Relaxed structures from a DFT study of interstitial Cu at the Ga core of the 90° Shockley partial in GaAs (F-43m)

They can include metastable forms and reference structures, such as a clean host or a free molecule. Learned potentials proposed many of the starting structures, and made any amorphous part.

The defect in the dipole's cell (As288CuGa288, charge +1), relaxed in r2SCAN:
577
Lattice="19.6274 -19.6999 0.0151 21.968 19.6999 -0.0305 0 0 16.0337" pbc="T T T"
Ga 17.994 -12.707 0.007
As 10.977 -10.253 0.016
As 17.965 -10.247 0.005
Ga 20.283 -9.43 0.003
As 20.321 -6.971 0.004
As 27.197 -6.986 -0.001
Ga 29.502 -6.2 0.019
Ga 8.588 -6.126 0.009
Ga 22.638 -6.147 0.002
As 8.492 -3.667 0.003
As 22.764 -3.687 0
As 29.56 -3.743 0.012
Ga 3.8 -2.867 0.003
Ga 18.195 -2.867 -0.001
Ga 25.084 -2.859 -0.007
As 3.425 -0.418 0.048
As 18.55 -0.424 -0.008
Ga 1.086 0.418 0.004
Ga 7.889 0.401 0.022
As 35.44 2.826 -0.001
As 21.142 2.875 -0.004
As 14.343 3.016 -0.003
Ga 23.473 3.712 -0.007
Ga 37.75 3.712 -0.017
Ga 16.64 3.756 0.005
As 30.598 6.106 0.027
As 16.702 6.187 0.008
As 23.579 6.166 -0.004
Ga 18.999 6.992 -0.001
Ga 25.909 6.978 -0.001
Ga 32.935 6.958 -0.005
As 12.126 9.402 -0.009
As 19.017 9.437 0.002
As 25.942 9.438 -0.005
Ga 14.422 10.2 0.027
Ga 21.315 10.264 -0.008
Ga 28.268 10.259 0.006
As 21.274 12.719 -0.013
As 28.239 12.723 -0.013
Ga 16.682 13.46 -0.011
Ga 23.577 13.542 -0.018
Ga 18.844 16.798 -0.025
Ga 30.584 3.621 0.082
As 14.399 12.639 0.068
Ga 31.871 -3.017 0.214
Ga 13.998 0.628 0.245
As 32.428 -0.627 0.722
Ga 11.738 0.532 1.174
As 34.721 -0.618 1.738
As 12.235 -3.582 1.844
Ga 12.176 -6.067 1.936
As 28.791 -0.474 1.947
Ga 24.332 0.431 1.931
As 10.895 2.946 1.914
Ga 8.687 7.02 1.944
As 16.974 -16.815 2.006
Ga 19.276 -15.981 2.009
As 19.162 -13.529 2.008
As 26.029 -13.492 1.986
Ga 14.467 -12.745 2.012
Ga 21.466 -12.708 2.005
As 14.463 -10.263 2.005
As 21.433 -10.254 2.004
As 28.298 -10.252 1.988
Ga 30.609 -9.508 2.002
Ga 9.813 -9.396 2.024
Ga 16.798 -9.433 2.011
Ga 23.733 -9.425 2.005
As 30.602 -7.081 2.008
As 16.839 -6.965 2.016
As 23.765 -6.975 2.004
As 9.825 -6.904 2.007
Ga 19.176 -6.151 2.01
Ga 26.07 -6.17 2.001
As 5.017 -3.669 2.017
As 19.308 -3.69 2.015
As 26.165 -3.714 1.997
Ga 35.103 -3.037 2.005
Ga 21.645 -2.853 2.001
Ga 28.469 -2.931 2.012
Ga 7.337 -2.797 2.045
Ga 14.684 -2.824 1.979
As 21.978 -0.406 1.983
Ga 4.605 0.433 2.03
Ga 17.539 0.416 2.026
Ga 39.266 0.432 1.965
As 4.216 2.881 1.99
As 17.718 2.873 2.006
As 24.636 2.877 1.986
Ga 34.151 3.574 2.004
Ga 20.023 3.705 2.004
Ga 27.008 3.673 1.996
Ga 6.462 3.772 1.957
Ga 13.195 3.78 1.998
As 27.085 6.141 1.998
As 34.097 6.075 1.991
As 13.244 6.209 2.007
As 20.126 6.158 2.003
Ga 29.433 6.944 2.037
Ga 15.555 6.969 2.013
Ga 22.434 6.991 2.001
As 15.569 9.407 2.026
As 22.468 9.448 1.999
As 29.458 9.431 2.01
Ga 17.861 10.233 2.007
Ga 24.783 10.273 1.997
As 17.825 12.682 2.005
As 24.756 12.734 1.99
Ga 20.11 13.521 1.993
Ga 27.073 13.568 1.993
As 19.999 15.975 1.979
Ga 22.278 16.817 1.974
As 21.953 19.274 1.976
Ga 32.887 -6.304 2.114
As 15.253 -0.411 2.052
As 31.705 2.773 2.135
As 32.852 -3.873 2.238
As 6.988 -0.341 2.151
Ga 31.034 0.398 2.452
Cu 10.157 0.911 3.005
As 11.897 -0.506 3.72
Ga 11.171 -2.861 3.933
As 38.071 -0.429 3.908
Ga 27.647 0.408 3.901
Ga 35.688 0.416 3.875
As 20.428 -16.82 4.012
Ga 22.714 -15.984 4.014
As 15.671 -13.542 4.011
As 22.608 -13.536 4.011
Ga 17.993 -12.716 4.01
Ga 24.895 -12.708 4.007
As 10.978 -10.264 4.022
As 17.967 -10.257 4.01
As 24.857 -10.265 4.007
Ga 27.152 -9.472 3.998
Ga 13.302 -9.394 4.001
Ga 20.285 -9.437 4.009
As 20.325 -6.98 4.009
As 27.154 -7.04 4.005
As 13.322 -6.905 3.98
Ga 29.464 -6.333 4.011
Ga 15.679 -6.115 4.018
Ga 22.638 -6.149 4.006
Ga 8.666 -6.024 4.019
As 29.458 -3.918 4
As 36.234 -3.769 4.029
As 22.76 -3.694 4.002
As 15.783 -3.646 4.028
As 8.684 -3.513 4.017
Ga 3.781 -2.872 4.01
Ga 25.075 -2.871 3.998
Ga 18.168 -2.848 4.016
As 3.442 -0.416 4.002
As 25.349 -0.419 3.972
Ga 1.12 0.426 3.986
Ga 14.157 0.421 4.047
Ga 20.885 0.426 4.022
As 28.147 2.831 4.023
As 14.289 2.879 3.981
As 21.155 2.876 4.004
As 35.411 2.858 3.992
As 7.522 3.054 4.012
Ga 16.593 3.693 4.006
Ga 23.487 3.707 3.995
Ga 37.748 3.701 3.973
Ga 9.802 3.868 3.967
As 16.678 6.143 4.014
As 23.593 6.168 3.999
As 9.829 6.284 3.959
Ga 32.937 6.943 4.004
Ga 12.132 7.026 4.008
Ga 18.98 6.966 4.006
Ga 25.923 6.99 3.999
As 12.126 9.45 4.01
As 19.007 9.416 4.006
As 25.965 9.459 3.997
Ga 14.436 10.196 4.038
Ga 21.305 10.254 4.003
Ga 28.296 10.297 4.006
As 21.269 12.708 3.997
As 28.299 12.782 3.992
Ga 16.685 13.481 4.017
Ga 23.57 13.535 3.991
As 23.453 15.99 3.98
Ga 18.847 16.819 3.976
As 18.538 -0.406 4.077
Ga 30.567 3.612 4.13
As 30.593 6.098 4.07
As 14.419 12.624 4.078
Ga 31.668 -3.044 4.242
Ga 8.051 0.671 4.198
As 31.154 -0.639 4.769
Ga 10.458 0.594 5.434
As 28.851 -0.621 5.761
As 34.774 -0.48 5.923
Ga 39.245 0.422 5.921
As 10.933 2.962 5.92
As 16.953 -16.823 6.011
Ga 19.263 -15.992 6.015
As 19.153 -13.537 6.018
As 26.026 -13.47 6.035
Ga 14.504 -12.703 6.015
Ga 21.459 -12.717 6.018
As 21.425 -10.262 6.017
As 14.482 -10.236 6.003
As 28.299 -10.239 6.01
Ga 30.606 -9.479 6.032
Ga 9.813 -9.401 6.026
Ga 16.813 -9.424 6.012
Ga 23.725 -9.435 6.011
As 30.601 -7.051 6.039
As 16.853 -6.964 6.007
As 23.751 -6.987 6.013
As 9.824 -6.91 6.024
Ga 19.187 -6.151 6.011
Ga 26.056 -6.199 6.011
Ga 12.177 -6.086 6.015
As 26.126 -3.753 6.011
As 5.004 -3.686 6.006
As 19.319 -3.695 6.008
As 12.241 -3.603 6.02
Ga 28.425 -3.025 5.985
Ga 21.655 -2.86 6.009
Ga 35.076 -2.944 6.015
Ga 7.315 -2.811 6
As 6.815 -0.374 6.032
As 21.994 -0.414 6.018
Ga 4.505 0.433 6.015
Ga 24.311 0.442 5.997
As 4.213 2.889 6.01
As 17.698 2.867 6.016
As 24.619 2.887 6.008
Ga 13.233 3.734 5.993
Ga 20.017 3.693 6.005
Ga 26.975 3.701 6
Ga 34.23 3.691 6.034
Ga 6.455 3.8 6.043
As 13.254 6.175 5.995
As 20.121 6.151 6.009
As 27.074 6.161 6.011
As 34.15 6.153 6.008
Ga 8.69 7.031 5.984
Ga 15.555 6.965 6.021
Ga 22.433 6.981 6.003
Ga 29.417 6.972 6.046
As 15.572 9.404 6.039
As 22.467 9.439 6.004
As 29.452 9.448 6.018
Ga 17.866 10.223 6.011
Ga 24.783 10.263 6.001
As 17.837 12.668 6.008
As 24.752 12.724 5.994
Ga 20.114 13.531 5.999
Ga 27.068 13.554 5.992
As 20.003 15.988 5.984
Ga 22.285 16.828 5.983
As 21.971 19.287 5.954
Ga 32.896 -6.29 6.092
Ga 14.651 -2.792 6.055
Ga 17.351 0.421 6.077
As 31.904 2.825 6.149
As 32.865 -3.857 6.171
As 14.959 -0.341 6.206
Ga 32.549 0.443 6.458
As 10.164 -0.41 7.664
Ga 10.817 -2.811 7.91
As 25.51 -0.418 7.938
Ga 27.901 0.42 7.897
Ga 35.927 0.392 7.878
As 20.419 -16.823 8.021
Ga 22.704 -15.988 8.027
As 15.675 -13.531 8.023
As 22.612 -13.532 8.023
Ga 17.995 -12.707 8.024
Ga 24.888 -12.659 8.027
As 10.977 -10.254 8.035
As 17.965 -10.247 8.022
As 24.869 -10.22 8.021
Ga 13.313 -9.428 8.015
Ga 20.284 -9.43 8.021
Ga 27.173 -9.424 8.014
As 13.358 -6.957 7.996
As 20.322 -6.971 8.022
As 27.197 -6.98 8.02
Ga 29.502 -6.198 8.036
Ga 8.591 -6.124 8.028
Ga 15.704 -6.144 8.016
Ga 22.639 -6.147 8.019
As 36.225 -3.795 8.002
As 8.498 -3.663 8.025
As 15.835 -3.687 8.013
As 22.764 -3.687 8.017
As 29.561 -3.741 8.029
Ga 3.809 -2.86 8.023
Ga 18.196 -2.868 8.017
Ga 25.084 -2.859 8.01
As 18.547 -0.425 8.023
As 38.223 -0.436 7.958
Ga 1.117 0.421 8.016
Ga 20.865 0.427 8.002
As 35.44 2.827 8.016
As 7.614 2.906 8.001
As 21.142 2.875 8.014
As 28.183 2.859 7.982
As 14.361 3.005 8.017
Ga 23.473 3.713 8.01
Ga 37.751 3.712 8
Ga 9.861 3.788 7.953
Ga 16.645 3.757 8.02
As 30.598 6.106 8.045
As 9.833 6.218 7.97
As 16.709 6.19 8.024
As 23.579 6.167 8.013
Ga 12.133 6.987 8
Ga 19.004 6.996 8.015
Ga 25.909 6.979 8.016
Ga 32.934 6.957 8.013
As 12.129 9.415 8.006
As 19.021 9.441 8.019
As 25.943 9.44 8.012
Ga 14.426 10.207 8.044
Ga 21.319 10.269 8.008
Ga 28.269 10.261 8.022
As 21.279 12.723 8.003
As 28.242 12.726 8.005
Ga 16.685 13.464 8.006
Ga 23.582 13.548 7.999
As 23.473 16.004 7.987
Ga 18.846 16.8 7.992
As 3.472 -0.406 8.056
Ga 7.882 0.434 8.062
Ga 30.584 3.621 8.1
As 14.401 12.645 8.085
Ga 31.871 -3.016 8.231
Ga 13.898 0.622 8.278
As 32.429 -0.626 8.739
Ga 11.653 0.613 9.307
As 34.722 -0.617 9.754
As 12.243 -3.574 9.868
Ga 24.333 0.431 9.949
As 10.964 2.927 9.921
As 16.974 -16.816 10.023
Ga 19.275 -15.982 10.027
As 19.162 -13.53 10.025
As 26.034 -13.494 10.007
Ga 14.468 -12.747 10.03
Ga 21.465 -12.708 10.024
As 14.465 -10.266 10.025
As 21.433 -10.254 10.023
As 28.299 -10.252 10.009
Ga 30.61 -9.506 10.021
Ga 9.813 -9.391 10.042
Ga 16.798 -9.434 10.029
Ga 23.732 -9.422 10.027
As 30.602 -7.08 10.026
As 16.84 -6.965 10.034
As 23.764 -6.972 10.024
As 9.825 -6.898 10.027
Ga 19.177 -6.151 10.028
Ga 26.07 -6.168 10.021
Ga 12.176 -6.059 9.957
As 5.019 -3.669 10.035
As 19.308 -3.69 10.033
As 26.165 -3.712 10.016
Ga 35.104 -3.036 10.022
Ga 21.645 -2.853 10.018
Ga 28.47 -2.931 10.03
Ga 14.686 -2.809 9.993
As 28.792 -0.474 9.965
As 21.979 -0.406 10.001
Ga 17.506 0.416 10.045
Ga 39.274 0.433 9.976
As 4.225 2.877 10.011
As 17.715 2.872 10.024
As 24.635 2.878 10.004
Ga 34.151 3.574 10.021
Ga 20.02 3.703 10.021
Ga 27.007 3.674 10.013
Ga 6.474 3.768 9.983
Ga 13.206 3.824 9.991
As 27.085 6.142 10.015
As 34.097 6.074 10.008
As 13.266 6.24 10.022
As 20.125 6.157 10.02
Ga 8.692 7.019 9.97
Ga 15.571 6.987 10.028
Ga 22.433 6.991 10.018
As 15.578 9.421 10.043
As 22.468 9.448 10.016
As 29.459 9.433 10.027
Ga 17.868 10.242 10.024
Ga 24.783 10.273 10.015
As 17.829 12.689 10.021
As 24.757 12.734 10.007
Ga 20.114 13.525 10.009
Ga 27.074 13.569 10.013
As 20.003 15.979 9.995
Ga 22.282 16.819 9.989
As 21.965 19.277 9.982
Ga 32.887 -6.303 10.132
Ga 7.338 -2.794 10.071
As 15.215 -0.398 10.07
Ga 4.633 0.429 10.065
Ga 29.433 6.945 10.054
As 7.015 -0.338 10.194
As 31.705 2.773 10.152
As 32.852 -3.872 10.255
Ga 31.035 0.398 10.47
As 11.761 -0.369 11.63
Ga 11.185 -2.756 11.924
As 38.074 -0.429 11.919
Ga 27.649 0.408 11.919
Ga 35.69 0.415 11.89
Ga 9.846 3.806 11.947
As 20.427 -16.822 12.028
Ga 22.715 -15.988 12.03
As 15.671 -13.544 12.028
As 22.608 -13.539 12.028
Ga 17.992 -12.716 12.027
Ga 24.897 -12.713 12.025
As 10.978 -10.262 12.039
As 17.967 -10.257 12.027
As 24.857 -10.268 12.026
Ga 27.153 -9.475 12.019
Ga 13.301 -9.391 12.018
Ga 20.284 -9.437 12.026
As 20.325 -6.98 12.026
As 27.154 -7.042 12.024
As 13.323 -6.901 11.996
Ga 29.464 -6.335 12.03
Ga 15.679 -6.111 12.034
Ga 22.637 -6.147 12.025
Ga 8.668 -6.004 12.037
As 29.459 -3.919 12.018
As 36.234 -3.769 12.045
As 22.76 -3.693 12.02
As 15.779 -3.644 12.042
As 8.695 -3.494 12.037
Ga 3.777 -2.877 12.027
Ga 25.074 -2.87 12.016
Ga 18.163 -2.848 12.033
As 3.434 -0.422 12.016
As 25.351 -0.418 11.989
Ga 1.117 0.424 12
Ga 20.88 0.426 12.037
As 28.147 2.832 12.04
As 14.281 2.872 11.977
As 21.152 2.876 12.022
As 35.41 2.857 12.009
As 7.562 3.004 12.005
Ga 16.578 3.688 12.02
Ga 23.485 3.707 12.013
Ga 37.747 3.699 11.99
As 16.677 6.14 12.029
As 9.839 6.235 11.962
As 23.592 6.168 12.016
Ga 32.937 6.945 12.021
Ga 12.129 7.019 12.021
Ga 18.978 6.964 12.022
Ga 25.923 6.99 12.016
As 12.124 9.444 12.028
As 19.007 9.414 12.023
As 25.965 9.46 12.014
Ga 21.304 10.252 12.019
Ga 28.296 10.301 12.022
As 21.267 12.707 12.013
As 28.302 12.786 12.01
Ga 16.685 13.481 12.034
Ga 23.567 13.532 12.008
As 23.45 15.987 11.997
Ga 18.848 16.818 11.992
As 18.531 -0.405 12.086
Ga 14.054 0.402 12.051
Ga 30.567 3.613 12.147
As 30.593 6.099 12.086
Ga 14.434 10.194 12.055
As 14.419 12.622 12.095
Ga 31.668 -3.045 12.259
Ga 8.052 0.614 12.276
As 31.155 -0.64 12.786
Ga 10.296 0.597 13.297
As 28.852 -0.621 13.778
As 34.776 -0.481 13.939
Ga 39.24 0.42 13.936
As 10.926 2.912 13.926
As 16.951 -16.825 14.028
Ga 19.26 -15.993 14.03
As 19.152 -13.538 14.034
As 26.032 -13.498 14.041
Ga 14.504 -12.703 14.031
Ga 21.458 -12.717 14.032
As 21.424 -10.262 14.033
As 28.302 -10.261 14.022
As 14.481 -10.235 14.019
Ga 30.604 -9.487 14.05
Ga 9.813 -9.395 14.042
Ga 16.812 -9.423 14.029
Ga 23.724 -9.436 14.026
As 16.852 -6.963 14.023
As 23.751 -6.988 14.03
As 9.824 -6.903 14.038
Ga 19.186 -6.15 14.028
Ga 26.056 -6.199 14.028
Ga 12.172 -6.06 14.019
As 26.126 -3.753 14.027
As 4.992 -3.701 14.022
As 19.317 -3.695 14.024
As 12.228 -3.571 14.014
Ga 28.425 -3.025 14.002
Ga 21.653 -2.859 14.026
Ga 35.076 -2.946 14.032
Ga 7.296 -2.815 14.015
As 21.994 -0.413 14.031
Ga 24.311 0.443 14.013
As 4.214 2.88 14.021
As 17.689 2.868 14.032
As 24.619 2.887 14.024
Ga 13.213 3.716 13.982
Ga 20.01 3.692 14.023
Ga 26.975 3.702 14.017
Ga 6.472 3.764 14.026
As 20.117 6.149 14.026
As 13.249 6.162 14.009
As 27.074 6.162 14.028
As 34.15 6.153 14.024
Ga 8.698 7.002 13.983
Ga 15.549 6.958 14.034
Ga 22.43 6.978 14.02
As 22.464 9.435 14.021
As 29.453 9.451 14.035
Ga 17.863 10.219 14.027
Ga 24.779 10.257 14.018
As 17.834 12.665 14.025
As 24.745 12.716 14.011
Ga 20.111 13.528 14.015
Ga 27.06 13.544 14.007
As 20 15.985 14.001
Ga 22.28 16.825 13.999
As 21.963 19.284 13.966
As 30.6 -7.057 14.057
Ga 32.895 -6.294 14.11
Ga 14.641 -2.794 14.07
As 6.739 -0.404 14.078
Ga 4.458 0.418 14.052
Ga 17.344 0.422 14.081
Ga 34.23 3.691 14.051
Ga 29.417 6.974 14.062
As 15.568 9.398 14.056
As 32.865 -3.86 14.189
As 14.951 -0.343 14.188
As 31.905 2.824 14.166
Ga 32.55 0.443 14.474
As 10.178 -0.411 15.602
Ga 10.803 -2.799 15.915
Ga 27.901 0.42 15.913
Ga 35.927 0.391 15.895
Ga 9.816 3.764 15.92
As 20.417 -16.823 16.036
Ga 22.704 -15.988 16.033
As 15.674 -13.531 16.04
As 22.612 -13.532 16.036
Ga 24.891 -12.669 16.029
As 24.87 -10.228 16.032
Ga 13.311 -9.421 16.027
Ga 27.174 -9.432 16.022
As 13.354 -6.948 16
Ga 15.702 -6.143 16.031
As 36.224 -3.798 16.019
As 15.833 -3.685 16.026
As 25.509 -0.418 15.954
As 38.222 -0.438 15.976
Ga 20.868 0.427 16.014
As 7.587 2.876 16.012
As 28.184 2.859 15.998
As 9.829 6.197 15.984
Ga 12.128 6.971 16.011
As 23.465 15.998 16.005
